Relaxed structures from a DFT study of the etch step *AlBr + *Br → AlBr2(g) (the Al is an adatom, and takes Br from the terrace) on RuAl(110) with 4.0 Br per nm² on its terrace

They can include metastable forms and reference structures, such as a clean host or a free molecule. Learned potentials proposed many of the starting structures, and made any amorphous part.

A slab (Al33Br5Ru32, net moment 0.4 μB), relaxed in r2SCAN+rVV10 with the first 32 atoms held:
70
Lattice="11.9071 0 0 -5.9535 8.4196 0 0 0 22.5" pbc="T T F"
Al 1.488 0 6
Al 4.465 0 6
Al 7.442 0 6
Al 10.419 0 6
Ru 0 2.105 6
Ru 2.977 2.105 6
Ru 5.954 2.105 6
Ru 8.93 2.105 6
Al -1.488 4.21 6
Al 1.488 4.21 6
Al 4.465 4.21 6
Al 7.442 4.21 6
Ru -2.977 6.315 6
Ru 0 6.315 6
Ru 2.977 6.315 6
Ru 5.954 6.315 6
Ru 0 0 8.105
Ru 2.977 0 8.105
Ru 5.954 0 8.105
Ru 8.93 0 8.105
Al -1.488 2.105 8.105
Al 1.488 2.105 8.105
Al 4.465 2.105 8.105
Al 7.442 2.105 8.105
Ru -2.977 4.21 8.105
Ru 0 4.21 8.105
Ru 2.977 4.21 8.105
Ru 5.954 4.21 8.105
Al -4.465 6.315 8.105
Al -1.488 6.315 8.105
Al 1.488 6.315 8.105
Al 4.465 6.315 8.105
Al 1.473 4.214 10.112
Al 7.452 0.014 10.186
Al 10.422 0.007 10.211
Ru 0.019 2.099 10.194
Ru 2.97 2.085 10.192
Ru 5.945 2.105 10.204
Ru 8.931 2.112 10.189
Al -1.474 4.207 10.233
Al 4.465 4.202 10.223
Al 7.44 4.208 10.212
Ru -2.977 6.311 10.19
Ru 0.012 6.326 10.2
Ru 2.974 6.325 10.198
Ru 5.942 6.303 10.209
Al -4.472 8.403 10.188
Al -1.49 8.415 10.214
Al -1.447 2.128 12.207
Al 4.426 2.173 12.226
Al 4.427 6.229 12.237
Al -1.457 6.32 12.205
Al 1.474 2.006 12.306
Al 7.475 2.099 12.261
Ru 2.821 4.195 12.293
Al -4.454 6.329 12.263
Al 1.498 6.424 12.294
Ru 5.936 0.039 12.359
Ru 8.953 0.062 12.352
Ru -2.927 4.202 12.354
Ru 0.137 4.201 12.368
Ru 6.02 4.192 12.421
Ru -2.959 8.388 12.365
Ru 5.938 8.409 12.354
Al 4.175 4.221 14.299
Br -1.384 4.754 14.358
Br 4.456 7.758 14.411
Br 4.471 0.276 14.465
Br 6.466 4.265 15.004
Br 2.943 4.125 16.2

A slab (Al33Br5Ru32, net moment 0.5 μB), relaxed in r2SCAN+rVV10 with the first 32 atoms held:
70
Lattice="11.9071 0 0 -5.9535 8.4196 0 0 0 22.5" pbc="T T F"
Al 1.488 0 6
Al 4.465 0 6
Al 7.442 0 6
Al 10.419 0 6
Ru 0 2.105 6
Ru 2.977 2.105 6
Ru 5.954 2.105 6
Ru 8.93 2.105 6
Al -1.488 4.21 6
Al 1.488 4.21 6
Al 4.465 4.21 6
Al 7.442 4.21 6
Ru -2.977 6.315 6
Ru 0 6.315 6
Ru 2.977 6.315 6
Ru 5.954 6.315 6
Ru 0 0 8.105
Ru 2.977 0 8.105
Ru 5.954 0 8.105
Ru 8.93 0 8.105
Al -1.488 2.105 8.105
Al 1.488 2.105 8.105
Al 4.465 2.105 8.105
Al 7.442 2.105 8.105
Ru -2.977 4.21 8.105
Ru 0 4.21 8.105
Ru 2.977 4.21 8.105
Ru 5.954 4.21 8.105
Al -4.465 6.315 8.105
Al -1.488 6.315 8.105
Al 1.488 6.315 8.105
Al 4.465 6.315 8.105
Al -1.502 4.216 10.116
Al 1.488 0.001 10.22
Al 4.474 0.015 10.188
Al 7.444 0.009 10.211
Ru -0.009 2.088 10.189
Ru 2.973 2.106 10.203
Ru 5.954 2.115 10.185
Ru 8.947 2.102 10.19
Al 1.49 4.202 10.223
Al 4.462 4.209 10.21
Al 7.456 4.21 10.235
Ru -2.964 6.328 10.199
Ru -0.001 6.327 10.199
Ru 2.965 6.307 10.211
Ru 5.954 6.314 10.188
Al 4.459 8.407 10.189
Al 7.48 2.126 12.197
Al 1.455 2.165 12.207
Al 1.448 6.223 12.243
Al -4.436 6.312 12.204
Al 10.402 2.007 12.297
Al 4.499 2.094 12.259
Ru -0.149 4.196 12.294
Al 4.475 6.329 12.264
Al -1.477 6.414 12.299
Ru 2.962 0.038 12.37
Ru 5.977 0.058 12.351
Ru -2.848 4.204 12.375
Ru 3.046 4.179 12.423
Ru 6.007 4.204 12.359
Ru -5.934 8.394 12.377
Ru 2.958 8.41 12.354
Al 1.228 4.157 14.292
Br 7.541 4.617 14.38
Br 1.479 7.775 14.411
Br -4.457 8.328 14.468
Br 3.513 4.483 14.985
Br 0.088 3.698 16.197
